Relaxed surfaces of LiCaPO4 (P31c)

Miller indices refer to the conventional cell with roughly a = 7.5 Å, c = 9.9 Å. A slab's termination, or an adsorbate's site, needn't be the most stable one. Unless it was free, the lattice is the bulk crystal's, which may come from another functional.

A (10-11) slab (12 Ca, 12 Li, 48 O and 12 P atoms), relaxed in r2SCAN with the first 35 atoms held:
84
Lattice="7.4944 0 0 3.7472 11.9035 0 0 0 25.7206" pbc="T T F"
O 6.29 5.239 10.924
O 7.009 1.427 10.975
O 8.766 5.176 11.021
P 7.494 11.835 10.974
O 8.766 11.001 11.216
O 6.29 10.938 11.312
Li 2.715 6.389 11.504
Ca 5.439 3.041 11.572
O 3.747 1.222 11.814
Ca 1.867 2.863 11.846
Ca 7.683 8.876 11.751
P 3.747 9.12 11.789
P 7.494 5.294 11.881
Li 6.462 0.031 12.129
O 9.943 8.307 12.062
O 4.978 8.244 12.16
O 3.747 10.415 12.631
O 7.494 6.584 12.72
O 7.428 4.038 12.77
Li 5.346 11.4 12.951
O 3.747 3.416 13.241
O 3.262 5.9 13.248
O 1.231 1.382 13.558
O 6.196 1.319 13.656
P 3.747 4.713 14.084
O 7.494 8.778 14.147
Ca 5.614 7.279 14.207
Ca 3.936 1.265 14.302
Li 10.676 10.425 14.45
O 6.569 11.124 14.367
P 7.494 1.399 14.509
Ca 9.186 7.1 14.481
Li 6.928 4.36 14.624
O 5.158 5.026 14.591
O 3.681 8.6 14.907
Li 5.514 3.207 7.704
O 7.443 7.015 7.842
O 7.301 9.637 7.87
O 4.959 4.817 8.138
O 2.412 4.739 8.303
P 7.486 8.296 8.624
O 7.445 0.148 8.803
O 6.811 2.624 8.76
Ca 7.713 4.995 8.84
Ca 9.359 10.65 9.033
P 3.731 4.868 9.061
Li 3.194 2.075 9.216
Ca 5.534 10.508 9.184
O 3.749 0.229 9.448
Li 3.03 7.798 9.441
O 8.849 8.46 9.369
P 7.558 1.516 9.536
O 1.52 1.93 9.689
O 6.419 8.324 9.765
O 3.76 6.19 9.886
O 3.839 3.633 10.041
O 3.766 9.458 10.252
Li 5.365 6.926 10.633
O 8.947 10.789 14.741
P 7.596 10.109 14.902
O 2.81 4.536 15.276
O 0.058 0.144 15.432
O 7.473 2.671 15.361
O 7.543 6.044 15.642
Li 1.595 3.303 16.149
O 2.58 1.585 16.265
P 3.881 8.426 16.442
O 7.404 9.914 16.421
O 5.048 1.533 16.483
O 5.335 8.002 16.572
Ca 5.546 11.328 16.741
Li 6.223 3.037 16.82
O 2.899 7.343 16.878
Ca 9.348 11.254 17.015
O 3.656 9.812 17.133
P 7.45 5.568 17.177
P 3.724 1.653 17.333
O 6.097 4.805 17.305
Li 6.951 8.224 17.347
O 8.636 4.598 17.416
Ca 3.528 5.144 17.433
O 3.633 0.317 18.101
O 3.707 2.94 18.099
O 7.538 6.757 18.099

A (10-10) slab (12 Ca, 12 Li, 48 O and 12 P atoms), relaxed in r2SCAN with the first 34 atoms held:
84
Lattice="7.4944 0 0 0 9.9784 0 0 0 28.0006" pbc="T T F"
O 0 1.132 11.837
P 0 2.679 11.837
P 0 6.955 11.837
O 0 8.494 11.837
O 1.411 3.219 12.091
Li 3.181 2.678 12.481
O 3.814 4.59 12.54
O 1.271 6.386 12.494
O 6.29 6.386 12.609
Li 2.715 7.667 12.751
O 6.569 3.219 12.931
O 4.978 9.579 13.212
O 2.449 9.579 13.328
Li 5.346 7.667 13.731
Ca 0.189 9.887 13.899
P 3.747 0.133 14
O 3.747 1.678 14
P 3.747 5.122 14
O 3.747 6.667 14
Ca 0.189 4.897 14.102
Li 5.346 2.678 14.27
O 2.449 4.59 14.672
O 4.978 4.59 14.789
O 6.569 8.208 15.069
Li 2.715 2.678 15.25
O 6.29 1.397 15.391
O 1.271 1.397 15.507
Li 3.181 7.667 15.519
O 3.814 9.579 15.461
O 1.411 8.208 15.91
P 0 1.965 16.164
O 0 3.504 16.164
O 0 6.122 16.164
P 0 7.669 16.164
O 0.038 7.281 7.921
Li 1.423 0.203 7.999
Ca 3.702 5.32 7.994
O 3.391 7.559 8.174
O 6.171 5.207 8.503
Li 6.603 8.739 8.52
O 1.265 5.159 8.561
P 7.472 5.981 8.628
O 2.538 1.435 8.775
O 5.068 1.549 8.919
Li 6.887 1.892 8.968
O 0.044 0.167 9.156
P 3.749 2.018 9.499
O 3.677 3.582 9.529
P 3.856 7.624 9.628
O 5.263 8.199 9.735
O 3.888 6.12 10.08
O 7.466 6.263 10.394
O 7.033 3.168 10.465
O 2.925 8.3 10.631
Ca 1.661 0.123 10.686
Ca 5.683 0.085 10.847
Ca 2.077 4.898 10.769
Ca 5.452 4.747 10.913
O 3.69 1.53 10.983
O 3.69 6.519 17.017
Ca 5.452 9.737 17.087
Ca 5.683 5.074 17.154
Ca 2.077 9.887 17.231
Ca 1.661 5.112 17.314
O 2.925 3.311 17.369
O 7.033 8.158 17.536
O 7.466 1.274 17.607
O 3.888 1.131 17.92
O 5.263 3.21 18.266
P 3.856 2.635 18.372
P 3.749 7.007 18.501
O 3.677 8.571 18.471
O 0.044 5.156 18.845
Li 6.887 6.881 19.032
O 5.068 6.539 19.082
O 2.538 6.424 19.226
O 1.265 0.17 19.439
P 7.472 0.991 19.373
O 6.171 0.217 19.498
Li 6.603 3.75 19.481
O 3.391 2.57 19.826
Ca 3.702 0.331 20.007
Li 1.423 5.192 20.002
O 0.038 2.292 20.08

A (10-11) slab (12 Ca, 12 Li, 48 O and 12 P atoms), relaxed in r2SCAN with the first 33 atoms held:
84
Lattice="7.4944 0 0 3.7472 11.9035 0 0 0 25.6115" pbc="T T F"
O 5.019 8.715 10.731
O 1.271 2.636 10.926
O 6.29 2.573 11.022
Li 6.462 9.928 11.214
Ca 9.186 6.58 11.282
Ca 0.189 0.511 11.461
P 3.747 0.755 11.499
O 7.494 4.761 11.524
Ca 5.614 6.402 11.556
P 3.747 8.833 11.591
Li 2.715 3.57 11.839
O 6.196 11.846 11.772
O 8.726 11.783 11.87
O 3.747 2.05 12.341
O 3.747 10.123 12.43
O 3.681 7.577 12.48
Li 5.346 3.035 12.661
O 7.494 6.955 12.951
O 7.009 9.439 12.958
O 4.978 4.921 13.269
O 2.449 4.858 13.366
P 7.494 8.252 13.794
O 7.494 0.413 13.857
Ca 9.361 10.817 13.917
Ca 7.683 4.804 14.012
O 6.569 2.759 14.078
Li 3.181 2.06 14.16
P 3.747 4.937 14.219
Ca 5.439 10.639 14.191
Li 3.181 7.899 14.334
O 8.905 8.565 14.301
O 3.681 0.235 14.617
P 7.494 1.71 14.701
O 7.255 1.292 7.579
O 3.723 10.59 7.583
O 6.212 8.084 8.082
O 8.779 8.401 8.104
Ca 3.613 8.435 8.303
O 3.254 6.199 8.446
P 11.224 11.875 8.354
O 3.69 3.668 8.468
Ca 1.794 2.391 8.642
Li 6.553 6.169 8.625
Ca 5.528 2.236 8.863
P 7.482 8.412 8.885
O 1.334 0.198 9.108
Li 6.729 11.386 9.09
O 7.485 3.754 9.15
P 3.798 5.028 9.228
O 10.164 11.883 9.504
O 5.276 5.253 9.605
O 7.392 9.8 9.618
O 3.782 1.1 9.991
O 7.494 7.27 9.994
Li 9.09 10.457 10.183
O 3.041 4.909 10.581
P 7.496 3.492 10.657
O 10.006 8.809 10.687
O 1.402 2.322 14.749
O 6.589 8.131 15.036
O 3.782 6.214 15.103
O 3.773 3.705 15.197
O 3.745 9.602 15.44
Li 5.414 6.944 15.907
O 6.379 5.23 16.056
P 3.696 0.076 16.16
O 7.063 1.421 16.161
O 8.854 5.075 16.222
Ca 5.551 3.101 16.427
Li 2.617 6.411 16.51
O 8.609 11.016 16.488
O 6.131 11.314 16.593
Ca 1.937 2.923 16.775
Ca 7.879 8.645 16.827
O 3.852 1.457 16.864
P 3.763 9.135 16.928
Li 10.282 11.693 16.989
P 7.552 5.248 17.084
O 2.601 8.139 17.122
O 5.135 8.514 17.279
O 7.608 6.555 17.83
O 7.444 3.914 17.86
O 3.599 10.349 17.866
Li 5.407 10.404 18.012

A (2-1-12) slab (24 Ca, 24 Li, 96 O and 24 P atoms), relaxed in r2SCAN with the first 82 atoms held:
168
Lattice="12.4794 0 0 0 12.9806 0 0 0 28.3472" pbc="T T F"
O 0.868 7.951 11.598
O 7.108 11.52 11.598
Li 4.659 0.269 11.674
O 3.068 1.391 11.66
O 9.308 5.099 11.66
Li 10.899 6.221 11.674
O 11.444 1.909 11.849
O 5.205 4.581 11.849
P 7.574 0 11.864
P 1.334 6.49 11.864
Ca 7.281 6.592 11.88
Ca 1.041 12.879 11.88
O 6.409 0.788 12.529
O 0.169 5.702 12.529
O 8.373 8.654 12.464
O 2.133 10.817 12.464
O 8.625 2.897 12.57
O 2.385 3.593 12.57
Li 3.989 7.74 12.566
Li 10.229 11.731 12.566
O 8.809 0 12.792
O 2.569 6.49 12.792
Li 9.948 1.519 12.939
Li 3.709 4.971 12.939
P 2.799 2.163 12.964
P 9.039 4.327 12.964
O 10.597 7.559 12.977
O 4.357 11.912 12.977
Ca 0.138 9.623 13.081
Ca 6.378 9.848 13.081
Ca 6.273 3.031 13.222
Ca 0.033 3.459 13.222
O 4.093 9.469 13.329
O 10.333 10.002 13.329
P 9.61 8.654 13.393
P 3.37 10.817 13.393
O 5.678 7.162 13.502
O 11.917 12.309 13.502
O 1.581 1.506 13.64
O 7.821 4.984 13.64
O 4.03 2.163 13.888
O 10.269 4.327 13.888
O 11.097 1.46 14.594
O 4.858 5.03 14.594
Li 2.409 6.76 14.67
O 0.818 7.881 14.656
O 7.058 11.59 14.656
Li 8.649 12.711 14.67
O 9.194 8.4 14.845
O 2.954 11.071 14.845
P 11.563 0 14.86
Ca 5.03 0.101 14.876
Ca 11.27 6.389 14.876
P 5.323 6.49 14.86
O 6.122 2.163 15.46
O 12.362 4.327 15.46
O 4.159 7.279 15.525
O 10.398 12.192 15.525
Li 1.739 1.25 15.563
Li 7.978 5.241 15.563
O 6.374 9.388 15.566
O 0.134 10.083 15.566
O 0.319 0 15.788
O 6.559 6.49 15.788
Li 7.698 8.009 15.936
Li 1.458 11.462 15.936
O 8.346 1.069 15.973
O 2.107 5.421 15.973
P 0.549 8.654 15.96
P 6.788 10.817 15.96
Ca 10.368 3.133 16.078
Ca 4.128 3.358 16.078
Ca 4.022 9.521 16.218
Ca 10.262 9.949 16.218
O 1.843 2.978 16.325
O 8.082 3.512 16.325
P 7.359 2.163 16.389
P 1.12 4.327 16.389
O 3.427 0.672 16.499
O 9.667 5.818 16.499
O 11.81 7.997 16.636
O 5.571 11.474 16.636
O 9.943 7.313 7.667
O 3.704 12.158 7.667
O 2.855 1.356 8.686
O 9.094 5.134 8.686
Li 7.086 6.796 8.73
O 5.351 7.901 8.659
O 11.591 11.57 8.659
Li 0.847 12.675 8.73
P 9.712 6.529 8.904
P 3.473 12.942 8.904
Ca 9.926 0.138 9.244
Ca 3.686 6.353 9.244
O 10.443 2.275 9.549
O 4.204 4.215 9.549
O 10.924 9.31 9.7
O 4.685 10.161 9.7
O 4.795 0.124 9.782
Li 6.18 1.33 9.798
Li 12.419 5.16 9.798
O 11.034 6.366 9.782
O 8.64 7.281 9.831
O 2.4 12.19 9.831
O 12.464 0.876 9.887
O 6.225 5.615 9.887
P 5.122 8.725 9.93
P 11.362 10.746 9.93
Ca 2.426 2.941 10.088
Ca 8.666 3.549 10.088
Li 11.982 7.909 10.11
Li 5.742 11.562 10.11
O 6.398 3.111 10.207
O 0.158 3.379 10.207
P 11.749 2.141 10.365
P 5.509 4.349 10.365
Ca 8.664 9.427 10.367
Ca 2.424 10.044 10.367
O 7.925 0.611 10.455
O 1.685 5.88 10.455
O 3.883 8.057 10.641
O 10.122 11.414 10.641
O 6.352 8.688 10.856
O 0.112 10.783 10.856
O 1.815 8.601 16.841
O 8.055 10.87 16.841
O 8.862 7.992 17.601
O 2.622 11.479 17.601
O 11.107 1.432 17.671
O 4.867 5.058 17.671
Li 12.456 0.024 17.824
O 6.892 1.899 17.832
O 0.652 4.591 17.832
Li 6.216 6.466 17.824
P 9.26 6.493 17.841
Ca 3.117 6.626 17.75
Ca 9.356 12.845 17.75
P 3.021 12.978 17.841
O 4.768 8.192 18.011
O 11.008 11.279 18.011
O 1.766 0.69 18.401
O 3.924 2.877 18.362
O 10.164 3.614 18.362
O 8.006 5.8 18.401
Li 11.597 7.815 18.49
Li 5.357 11.656 18.49
O 4.194 0.046 18.826
Li 5.23 1.621 18.801
Li 11.469 4.869 18.801
O 10.433 6.445 18.826
P 10.713 2.265 18.943
P 4.473 4.226 18.943
Ca 1.652 2.857 19.045
Ca 7.892 3.633 19.045
O 12.259 9.351 19.118
O 6.019 10.12 19.118
P 5.121 8.869 19.394
P 11.361 10.602 19.394
Ca 8.042 9.094 19.506
Ca 1.803 10.377 19.506
O 9.495 1.56 19.55
O 3.255 4.931 19.55
O 11.936 2.584 19.781
O 5.697 3.906 19.781
O 3.769 9.28 19.994
O 10.008 10.191 19.994
O 6.064 7.919 20.126
O 12.304 11.552 20.126

A (11-21) slab (18 Ca, 18 Li, 72 O and 18 P atoms), relaxed in r2SCAN with the first 58 atoms held:
126
Lattice="12.4794 0 0 -5.7284 11.087 0 0 0 27.442" pbc="T T F"
P -0.168 5.168 11.526
O 9.832 1.612 11.627
O -1.385 4.236 11.664
O 1.417 9.269 11.819
O 6.392 10.383 11.756
O -2.863 8.091 11.973
Ca 2.064 2.411 12.079
Li 6.982 4.811 12.063
P 8.596 2.364 12.17
Ca 5.662 8.201 12.243
O 2.604 0.043 12.352
O 7.432 1.364 12.42
O 8.478 5.924 12.385
O 3.377 7.778 12.406
Ca -0.578 8.069 12.426
Li 5.682 2.361 12.5
O -0.676 10.543 12.739
Li 10.971 0.603 12.772
O 3.442 4.716 12.896
O 0.102 5.773 12.916
P -3.586 7.249 13.029
P 3.822 0.206 13.28
O 4.091 1.716 13.418
O 5.842 4.041 13.381
O 8.951 3.072 13.51
O 7.656 8.003 13.573
O -0.012 1.259 13.727
Li 1.693 5.105 13.817
Ca 1.567 10.576 13.833
P 4.607 4.794 13.924
Ca -1.926 4.721 13.997
O 9.647 0.096 14.106
O 1.39 3.265 14.139
O 4.961 6.288 14.174
O -2.599 6.946 14.16
Ca -4.673 10.325 14.18
Li 3.273 7.385 14.254
Li 7.262 3.492 14.526
O 5.564 9.277 14.493
O 0.152 8.293 14.65
O -2.321 10.776 14.67
P 0.403 2.287 14.783
P 4.333 10.026 15.034
O 1.853 6.471 15.135
O 3.115 9.094 15.172
O -0.834 3.041 15.327
O 4.141 4.154 15.264
O 7.366 1.862 15.481
Ca 6.564 7.269 15.587
Li -0.997 9.669 15.571
P 0.618 7.223 15.678
Ca 3.411 1.973 15.751
O 1.126 1.55 15.914
Ca 9.651 1.841 15.934
O 7.105 4.901 15.86
O -0.547 6.222 15.928
O 0.499 10.782 15.893
Li -2.297 7.219 16.008
O -2.299 9.737 7.74
Li 4.469 4.705 7.795
O -0.594 7.848 8.051
O 5.065 3.053 8.299
Li 2.605 0.012 8.572
P -1.756 8.631 8.614
O 4.887 6.042 8.884
O -2.97 7.71 8.989
Li 7.876 8.7 8.96
Ca 7.151 3.33 9.19
O 3.982 0.96 9.338
O 7.324 5.494 9.344
Li 0.483 7.2 9.339
O 11.439 0.19 9.457
P 4.466 2.372 9.568
P 6.094 6.363 9.781
O -4.416 10.4 9.824
O 6.494 7.822 9.874
O -1.277 9.24 10.032
O 3.438 3.274 10.229
Ca -2.97 6.022 10.332
O 2.108 7.415 10.283
P 0.1 0.049 10.443
Li 9.943 0.013 10.412
O 5.719 2.188 10.506
Ca 0.047 10.878 10.538
O -0.642 6.339 10.632
O 3.581 9.472 10.596
Ca 3.312 5.526 10.816
O 0.493 1.486 10.869
Li -1.091 2.494 10.892
Li -3.023 9.717 10.939
O 1.082 4.465 11.025
O 8.171 3.428 11.136
O 5.664 5.936 11.216
P 2.638 8.493 11.239
O 4.638 10.656 16.429
O -4.637 9.77 16.543
P 6.672 1.02 16.571
O 9.447 4.134 16.649
O -2.234 8.954 16.821
P 8.208 5.027 16.956
O 8.633 6.513 16.962
O 1.019 7.814 17.043
O 5.44 1.777 17.179
Ca 5.229 4.267 17.245
Ca -0.499 4.425 17.289
Li 6.089 9.713 17.295
Ca 2.385 9.538 17.382
P -3.387 9.672 17.494
O 7.719 0.708 17.645
Li 1.055 0.984 17.599
Li 2.335 6.304 17.562
O 5.926 7.904 17.633
O 3.073 3.092 17.716
O 2.745 0.082 17.815
O 4.201 6.127 17.872
O 0.602 2.639 18.341
O 7.513 4.743 18.296
O 1.46 4.897 18.507
P 4.785 7.358 18.603
P 1.883 3.436 18.719
O 3.717 8.428 18.744
O -3.825 9.025 18.809
Ca 3.907 1.448 19.051
Ca 7.631 7.086 19.062
O 5.542 6.981 19.865
O 2.474 2.942 20.034
